Relaxed surfaces of ZrTi3As2 (I4mm)

Miller indices refer to the conventional cell with roughly a = 3.7 Å, c = 14.6 Å. A slab's termination, or an adsorbate's site, needn't be the most stable one. Unless it was free, the lattice is the bulk crystal's, which may come from another functional.

A (001) slab (2 As, 3 Ti and 1 Zr atoms), relaxed in RPBE with the first 2 atoms held:
6
Lattice="3.7701 0 0 0 3.7701 0 0 0 20.2493" pbc="T T F"
Zr 0 0 6.416
As 1.885 1.885 6.952
Ti 1.885 0 8.929
Ti 0 1.885 8.929
As 1.885 1.885 10.925
Ti 0 0 11.12

A (001) slab with H added as an adsorbate (4 As, 1 H, 6 Ti and 2 Zr atoms), relaxed in RPBE with the first 8 atoms held:
13
Lattice="3.7701 3.7701 0 -3.7701 3.7701 0 0 0 20.2493" pbc="T T F"
Ti 0 0 6.63
Ti 0 3.77 6.63
As -1.885 1.885 6.824
As 1.885 1.885 6.824
Ti 0 1.885 8.82
Ti -1.885 3.77 8.82
Ti 1.885 3.77 8.82
Ti 0 5.655 8.82
As -1.765 5.656 10.788
As 1.765 5.656 10.788
Zr 0 0.177 11.472
Zr 0 3.594 11.472
H 0 1.886 12.69

A (001) slab with H added as an adsorbate (4 As, 1 H, 6 Ti and 2 Zr atoms), relaxed in RPBE with the first 8 atoms held:
13
Lattice="3.7701 3.7701 0 -3.7701 3.7701 0 0 0 20.2493" pbc="T T F"
Ti 0 0 6.63
Ti 0 3.77 6.63
As -1.885 1.885 6.824
As 1.885 1.885 6.824
Ti 0 1.885 8.82
Ti -1.885 3.77 8.82
Ti 1.885 3.77 8.82
Ti 0 5.655 8.82
As -1.884 1.886 10.81
As 1.889 1.889 10.807
Zr -0.004 3.766 11.362
Zr 0.01 0.01 11.555
H 3.225 3.225 13.306
